Relaxed structures from a DFT study of interstitial H near the interface of ZrO2/SiO2 on Si(001)

They can include metastable forms and reference structures, such as a clean host or a free molecule. Learned potentials proposed many of the starting structures, and made any amorphous part.

A periodic cell (H9O260Si244Zr66, net moment 1 μB), relaxed in HSE06:
579
Lattice="10.8885 10.8885 0 -10.8885 10.8885 0 1.0815 -0.3679 38.1182" pbc="T T T"
O -2.569 8.11 0.227
O -8.034 13.608 0.17
O 2.852 13.609 0.166
O -2.568 18.994 0.23
Si -1.426 9.262 0.287
Si -6.856 14.73 0.302
Si 4.03 14.731 0.298
Si -1.427 20.148 0.289
Si 1.597 1.72 0.431
Si 2.004 7.045 0.389
Si -6.786 9.381 0.448
Si 4.103 9.382 0.449
Si 1.595 12.608 0.429
Si 2.003 17.933 0.39
Si -3.686 6.969 0.514
Si -3.687 17.855 0.516
Si -1.713 3.567 0.638
Si -3.383 12.678 0.594
Si 7.504 12.678 0.593
Si -1.713 14.455 0.639
Si 0.243 8.14 1.565
Si -8.062 10.936 1.641
Si 2.824 10.937 1.639
Si 0.242 19.028 1.567
Si 3.024 5.452 1.733
Si -2.411 10.898 1.736
Si 8.476 10.898 1.734
Si -5.219 13.661 1.679
Si 5.667 13.662 1.673
Si 3.024 16.34 1.732
Si -2.581 5.381 1.818
Si -5.256 8.185 1.766
Si 5.632 8.185 1.768
Si -2.582 16.267 1.822
Si 0.101 2.752 1.869
Si 0.101 13.64 1.869
Si -1.105 6.788 3.015
Si -9.364 9.528 3.016
Si 1.524 9.529 3.016
Si -6.621 12.261 2.999
Si 4.266 12.262 2.996
Si -1.105 17.676 3.016
Si 1.556 4.151 3.084
Si -6.552 6.793 3.141
Si 4.336 6.793 3.144
Si -3.859 9.565 3.067
Si 7.029 9.565 3.068
Si 1.556 15.039 3.083
Si -1.109 1.286 3.207
Si -3.973 4.105 3.167
Si -1.108 12.175 3.21
Si -3.969 14.989 3.178
Si -2.55 2.706 4.441
Si -7.981 8.183 4.401
Si -2.487 8.159 4.39
Si 2.906 8.186 4.401
Si -5.263 10.909 4.404
Si 5.624 10.911 4.401
Si -7.965 13.622 4.396
Si 2.924 13.622 4.396
Si -2.487 19.047 4.39
Si 0.209 5.482 4.457
Si -10.638 10.829 4.511
Si 0.251 10.83 4.513
Si -2.544 13.591 4.455
Si 0.21 16.369 4.457
Si -5.252 5.461 4.551
Si -5.252 16.349 4.555
Si -1.171 4.086 5.78
Si 4.245 4.076 5.822
Si -3.839 6.829 5.819
Si 1.562 6.841 5.796
Si 7.051 6.83 5.822
Si -6.611 9.537 5.777
Si -1.157 9.492 5.814
Si 4.279 9.539 5.777
Si -3.912 12.247 5.798
Si -9.29 12.253 5.803
Si 1.6 12.255 5.805
Si 6.976 12.253 5.789
Si -1.161 14.975 5.791
Si 4.247 14.965 5.819
Si 1.563 17.728 5.796
Si -1.157 20.38 5.813
Si 0.192 2.72 7.135
Si -2.532 10.88 7.132
Si 8.356 10.889 7.12
Si 0.208 13.612 7.15
Si -2.503 5.444 7.18
Si 2.903 5.469 7.152
Si -5.235 8.184 7.154
Si 0.202 8.154 7.184
Si 5.654 8.188 7.153
Si -7.945 10.899 7.176
Si 2.946 10.902 7.179
Si -5.258 13.611 7.159
Si 5.633 13.615 7.155
Si -2.502 16.332 7.183
Si 2.905 16.357 7.152
Si 0.202 19.04 7.183
Si -1.181 1.354 8.492
Si -3.894 4.078 8.516
Si 1.53 4.113 8.483
Si -6.601 6.805 8.511
Si 4.291 6.805 8.509
Si -9.325 9.523 8.518
Si -3.871 9.542 8.518
Si 1.567 9.524 8.519
Si 7.021 9.555 8.505
Si -1.178 12.245 8.493
Si -6.589 12.263 8.539
Si 4.31 12.265 8.54
Si -3.897 14.968 8.516
Si 1.555 15.001 8.506
Si -1.154 6.804 8.554
Si -1.152 17.693 8.556
Si 2.912 2.783 9.823
Si 0.164 10.866 9.849
Si -5.244 5.444 9.88
Si 0.201 5.439 9.901
Si 5.641 5.441 9.883
Si -7.945 8.174 9.881
Si -2.53 8.176 9.899
Si 2.95 8.177 9.881
Si 8.354 8.188 9.88
Si -5.206 10.905 9.886
Si 5.692 10.911 9.884
Si 11.045 10.856 9.851
Si -2.547 13.59 9.872
Si 8.344 13.592 9.874
Si 2.951 13.673 9.854
Si 0.204 16.326 9.905
Si 1.547 1.375 11.084
Si 1.564 12.263 11.089
Si -1.207 4.081 11.216
Si -3.905 6.813 11.243
Si 1.578 6.815 11.236
Si 6.984 6.824 11.226
Si -6.541 9.527 11.221
Si 4.361 9.531 11.217
Si -1.201 14.958 11.214
Si 1.576 17.702 11.245
Si 4.268 4.105 11.253
Si -1.189 9.539 11.286
Si 9.696 9.524 11.289
Si -3.871 12.239 11.302
Si 7.024 12.242 11.307
Si 4.315 14.991 11.291
Si -7.942 10.963 12.416
Si 2.976 10.976 12.418
Si 0.168 2.65 12.455
Si 0.187 13.542 12.454
Si -2.552 5.461 12.597
Si 2.962 5.518 12.629
Si 0.217 8.172 12.597
Si -5.301 13.59 12.605
Si -2.538 16.373 12.559
Si 2.967 16.404 12.629
Si 0.204 19.041 12.615
Si -5.211 8.175 12.66
Si 5.682 8.174 12.658
Si -2.576 10.841 12.723
Si 8.327 10.844 12.72
Si 5.678 13.618 12.679
Si 1.527 4.043 13.726
Si 1.685 9.595 13.75
Si 1.544 14.924 13.734
Si -4.239 15.303 13.734
Si -9.235 9.596 13.766
Si -1.039 12.139 13.919
Si -6.636 12.189 13.944
Si -1.158 6.815 13.953
Si 4.283 12.203 13.951
Si 9.779 12.207 13.951
Si 7.013 15.008 14.05
Si -1.166 17.672 13.982
Si -6.637 6.916 14.082
Si 4.211 6.965 14.074
Si -3.888 9.469 14.184
Si 7.005 9.472 14.175
H -3.203 14.257 14.808
Si 2.611 2.519 15.089
Si 0.043 5.176 15.088
Si 2.629 13.402 15.102
Si 0.068 16.044 15.113
Si 0.555 0.182 15.187
Si -2.165 2.964 15.219
Si -7.617 8.776 15.24
Si 3.272 8.803 15.245
Si -5.799 10.4 15.248
Si 0.602 11.04 15.174
Si -5.031 5.76 15.349
Si 5.102 10.407 15.253
Si 5.774 5.845 15.353
Si -1.929 13.643 15.405
Si -2.64 7.837 15.502
Si 8.231 7.834 15.504
O 1.55 1.398 15.62
O 1.568 12.275 15.624
O -1.051 4.084 15.688
O -3.823 6.761 15.794
O 7.042 6.764 15.802
O -0.965 14.908 15.763
H 0.827 5.797 16.178
H 0.856 16.69 16.184
O 3.045 3.315 16.436
O 3.034 14.213 16.45
O 0.328 10.243 16.581
H -5.524 10.837 16.647
O 8.18 13.095 16.561
O 0.324 21.148 16.596
O 2.503 8.671 16.72
H 5.386 10.841 16.651
O -2.468 12.908 16.749
O 2.497 19.553 16.713
O 5.112 5.405 16.77
O 5.146 16.276 16.765
O -1.97 8.08 16.991
O -1.986 18.974 16.992
Si 1.296 9.373 17.568
Si 1.295 20.262 17.566
O -4.315 14.438 17.785
Si 2.617 3.367 17.993
Si 2.599 14.279 18.005
O 6.509 14.448 17.98
O -0.826 16.828 18.049
O 1.117 4.013 18.148
O -0.817 5.929 18.052
Si -2.961 13.611 18.127
Si 7.897 13.619 18.064
Si -5.51 15.485 18.132
Si -1.085 7.516 18.242
O 1.091 14.901 18.158
Si 5.338 15.539 18.18
Si -1.095 18.414 18.239
O 0.339 19.155 18.249
O 0.346 8.265 18.259
O -1.622 3.488 18.529
O -8.24 12.773 18.605
O 2.663 12.799 18.621
O -1.641 14.421 18.628
O 3.907 4.124 18.655
Si -0.35 4.511 18.701
O -8.915 10.255 18.739
O 1.968 10.277 18.729
O 3.85 15.089 18.671
Si -0.352 15.431 18.735
O 7.514 12.407 19.036
O -3.481 12.517 19.167
O 6.011 5.476 19.335
O -4.949 5.584 19.359
Si -8.826 11.64 19.575
Si 2.067 11.655 19.574
O -1.855 7.762 19.676
O -1.855 18.662 19.678
O 0.561 1.243 19.966
O 0.572 12.154 19.971
O -4.242 10.137 20.074
O 6.65 10.118 20.053
O -0.159 4.742 20.279
Si 7.54 11.462 20.332
O -0.131 15.691 20.303
Si -3.353 11.473 20.378
O -1.758 11.169 20.503
O 9.122 11.141 20.553
Si -4.512 5.218 20.877
O -7.948 11.484 20.919
O 2.945 11.482 20.915
Si -4.501 16.074 20.881
Si -0.493 1.028 21.145
Si -0.493 11.928 21.138
O -3.065 4.572 21.155
O -3.058 15.443 21.204
Si -1.683 8.007 21.276
Si -1.683 18.899 21.279
Zr -4.911 8.837 21.389
Zr 5.978 8.825 21.368
O -5.602 15.055 21.525
O 5.286 15.071 21.519
O -4.531 6.684 21.583
O 6.353 6.669 21.551
O -0.51 8.962 21.656
O 7.065 12.129 21.717
O -0.513 19.853 21.671
O 3.262 5.773 21.765
O -3.775 12.092 21.795
O 3.256 16.666 21.771
Zr -1.167 4.477 21.891
Zr -1.152 15.372 21.902
O -0.852 2.418 21.963
O 4.138 8.249 21.97
O -6.751 8.251 21.972
O -0.852 13.313 21.964
O -1.561 6.604 22.135
O -3.029 8.59 22.081
O 7.852 8.582 22.079
O -1.56 17.496 22.135
O 2.863 3.164 22.248
O 2.863 14.056 22.244
Si 3.9 4.382 22.289
O 1.55 7.693 22.257
Si 3.9 15.275 22.287
O 1.549 18.586 22.265
O 0.168 0.292 22.431
O 0.149 11.178 22.426
Si 3.02 7.197 22.476
Si 3.019 18.09 22.481
O -5.515 10.3 22.689
O 5.385 10.294 22.664
Zr -7.738 11.932 22.84
Zr 3.146 11.936 22.833
O 0.396 4.807 23.238
Zr 0.692 9.236 23.211
O 0.403 15.705 23.249
Zr 0.692 20.127 23.221
Zr -3.307 6.651 23.408
O -8.302 9.975 23.382
O 2.585 9.975 23.368
Zr -3.308 17.535 23.397
Zr 6.585 11.764 23.616
Zr -4.306 11.751 23.669
O -6.004 12.84 23.7
O 4.885 12.838 23.679
O 1.612 1.826 23.826
O 1.606 12.718 23.817
O 3.859 4.61 23.941
O -4.416 5.038 23.944
O 3.862 15.496 23.94
O -4.416 15.927 23.945
O -2.032 4.891 24.022
O -2.027 15.779 24.026
Zr -0.45 1.556 24.058
O 3.348 7.221 24.142
O -5.004 7.633 24.143
O 5.885 7.63 24.132
Zr -0.453 12.443 24.059
O -2.468 12.905 24.131
O 8.417 12.902 24.1
O 3.347 18.111 24.148
Zr 4.437 9.219 24.231
Zr 1.856 3.84 24.257
Zr -6.457 9.217 24.251
Zr 1.858 14.729 24.263
Zr -0.464 6.04 24.831
O 0.574 7.847 24.778
Zr -0.464 16.931 24.838
O 0.573 18.737 24.788
O -2.166 7.459 24.877
O -0.246 10.634 24.854
O 10.641 10.635 24.854
O -2.173 18.342 24.874
O -4.656 10.16 25.019
O 6.234 10.173 24.988
Zr 5.037 5.95 25.104
Zr -3.372 14.529 25.15
Zr 7.515 14.526 25.144
Zr 5.037 16.836 25.106
O -7.169 11.21 25.208
O 3.715 11.214 25.192
O 0.119 3.083 25.36
O 0.122 13.97 25.363
O 1.379 5.495 25.558
O 6.582 12.587 25.628
O 1.378 16.382 25.569
O -4.308 12.585 25.658
Zr -6.351 13.097 25.843
Zr 4.542 13.092 25.828
O 2.715 3.033 26.001
O 2.72 13.918 25.998
Zr 2.141 7.324 26.137
O 3.711 8.773 26.137
O -5.294 14.918 26.058
O 5.595 14.915 26.056
Zr 2.141 18.21 26.146
O -7.178 8.77 26.155
O -4.186 6.284 26.456
O 6.699 6.288 26.458
O 3.755 6.04 26.637
O -2.284 9.78 26.643
O 8.606 9.776 26.633
O 3.757 16.925 26.64
O -1.103 6.015 26.709
O -1.108 16.905 26.713
Zr -2.583 7.595 26.89
Zr 8.303 7.596 26.888
Zr -0.364 10.435 26.92
Zr 10.523 10.432 26.921
Zr -4.08 10.66 26.898
Zr 6.811 10.665 26.869
O 1.477 0.794 27.007
O -2.893 3.76 27.042
O 1.287 9.139 27.011
Zr -7.857 10.474 27.048
Zr 3.032 10.473 27.036
O 1.478 11.682 27.005
O -2.894 14.654 27.049
O 1.287 20.027 27.017
O -0.95 1.473 27.171
O -0.948 12.364 27.177
Zr 0.942 2.737 27.265
Zr 0.943 13.625 27.267
O -6.172 11.789 27.48
O 4.72 11.785 27.465
O -4.385 8.834 27.711
O 6.495 8.847 27.7
Zr -4.381 4.92 28.021
Zr -4.383 15.814 28.024
O -0.905 7.953 28.139
O -0.906 18.844 28.14
O 1.897 6.879 28.19
O 1.901 17.769 28.197
O -0.493 3.936 28.332
O -3.616 12.037 28.326
O 7.269 12.037 28.308
O -0.491 14.829 28.334
O 2.257 3.769 28.455
Zr 8.895 13.388 28.546
O 2.259 14.656 28.455
Zr 3.361 5.479 28.639
Zr -1.991 13.393 28.551
O -5.968 14.564 28.597
O 4.921 14.562 28.596
Zr 3.365 16.364 28.641
O -2.853 6.191 28.676
O -2.858 17.086 28.678
Zr -0.922 5.886 28.882
Zr -0.926 16.777 28.886
O -5.676 6.396 28.991
O 5.208 6.403 28.988
O -8.091 9.694 29.029
O 2.804 9.691 29.018
O -0.26 10.346 29.02
O 10.626 10.348 29.02
Zr 0.839 8.529 29.129
Zr 0.836 19.418 29.134
Zr -5.278 12.781 29.359
Zr 5.609 12.774 29.353
O 0.892 1.889 29.532
Zr 5.785 8.338 29.545
O 0.891 12.778 29.531
Zr -5.1 8.328 29.553
O -3.584 14.36 29.567
O 7.305 14.356 29.562
O -5.474 10.495 29.81
O 5.412 10.503 29.811
O -7.154 12.407 30.045
O 3.731 12.406 30.036
O 0.164 6.969 30.262
O 0.162 17.856 30.264
Zr 2.346 2.971 30.363
O -1.641 12.754 30.44
O 9.244 12.751 30.436
Zr 2.345 13.859 30.363
O 2.875 5.112 30.521
O 2.874 15.999 30.522
O -3.494 8.226 30.558
O 7.389 8.233 30.553
Zr -7.268 10.368 30.682
Zr 3.614 10.369 30.677
Zr 0 11.381 30.753
Zr 10.888 11.381 30.755
O -1.33 4.641 30.936
O -1.331 15.531 30.936
O 0.931 9.376 31.043
O 0.921 20.263 31.048
O -6.443 8.492 31.077
O 4.443 8.497 31.072
O -5.033 13.39 31.423
O 5.854 13.389 31.418
Zr -2.963 14.143 31.576
Zr 7.925 14.143 31.571
O 1.951 0.876 31.777
O 1.953 11.766 31.774
O 1.072 3.695 31.855
O 1.07 14.583 31.855
Si -3.169 8.425 32.126
Si 7.715 8.428 32.121
O 3.529 3.407 32.226
Si -0.295 4.507 32.156
O 3.528 14.294 32.225
Si -0.297 15.395 32.156
O -3.807 4.943 32.268
Zr 0.283 7.899 32.327
O -3.805 15.833 32.271
Zr 0.278 18.787 32.33
O 2.43 7.226 32.435
O -1.704 7.877 32.384
O 2.428 18.114 32.438
O -1.709 18.766 32.38
O -3.424 9.969 32.506
O 7.463 9.972 32.504
O -1.006 10.982 32.456
O 9.881 10.986 32.458
Zr 2.532 5.197 32.642
Zr 2.53 16.084 32.642
Si -6.053 13.496 32.691
Si 4.836 13.496 32.688
O 0.357 5.838 32.781
O -3.055 12.611 32.814
O 7.832 12.614 32.813
O 0.355 16.725 32.782
O 6.529 7.603 32.947
O -7.684 9.856 32.876
O 3.203 9.856 32.874
O -4.356 7.601 32.95
Si -2.472 11.146 33.112
Si 8.414 11.149 33.111
O -6.636 12.022 33.062
O 4.253 12.021 33.06
O 4.754 5.965 33.157
Zr -6.812 7.976 33.16
Zr 4.078 7.978 33.157
Si -8.145 11.381 33.163
Si 2.744 11.382 33.161
O 4.755 16.853 33.159
O -1.087 3.611 33.287
Si -4.49 5.954 33.291
Si 6.398 5.956 33.291
O -1.09 14.499 33.285
O -5.455 14.197 34.037
O 5.433 14.197 34.034
O 0.302 8.722 34.132
O 0.297 19.611 34.133
O 1.925 0.794 34.487
O 1.924 11.685 34.483
O 2.435 5.231 34.599
O 2.435 16.118 34.6
O -3.68 5.842 34.7
O -2.616 10.968 34.734
O 8.27 10.97 34.733
O -3.684 16.736 34.703
Si -0.883 3.445 34.939
Si -0.886 14.334 34.938
O 3.42 7.633 35.007
O 3.418 18.52 35.01
O 0.636 2.886 35.295
O 0.634 13.776 35.293
O -1.622 7.463 35.445
O -1.625 18.351 35.448
O 3.494 2.527 35.528
O -1.244 4.911 35.505
O -2.077 13.397 35.454
O 3.493 13.416 35.525
O 8.812 13.397 35.454
O -1.248 15.8 35.503
Si 1.966 1.944 35.638
Si 2.447 6.472 35.633
Si -0.133 8.143 35.566
Si 1.964 12.834 35.636
Si -5.77 13.676 35.565
Si 5.117 13.678 35.562
Si 2.445 17.359 35.634
Si -0.136 19.03 35.567
Si -2.394 6.059 35.678
O -4.673 12.462 35.704
O 6.215 12.465 35.704
Si -2.397 16.948 35.679
Si -3.062 12.138 35.753
Si 7.826 12.14 35.752
O 0.944 6.997 35.926
O 0.941 17.883 35.925
O -0.085 9.217 36.811
O -5.45 14.671 36.818
O 5.435 14.674 36.815
O -0.087 20.104 36.813
O 1.884 1.239 37.094
O 2.873 5.902 37.093
O 1.882 12.129 37.092
O 2.87 16.789 37.094
O -3.026 6.002 37.171
O -3.027 16.888 37.174
O -2.732 11.682 37.256
O 8.157 11.682 37.255
H -0.155 3.62 37.425
H -5.059 9.586 37.355
H 5.832 9.587 37.357
H -0.156 14.511 37.426
O -6.79 7.884 38.092
O 4.1 7.885 38.091
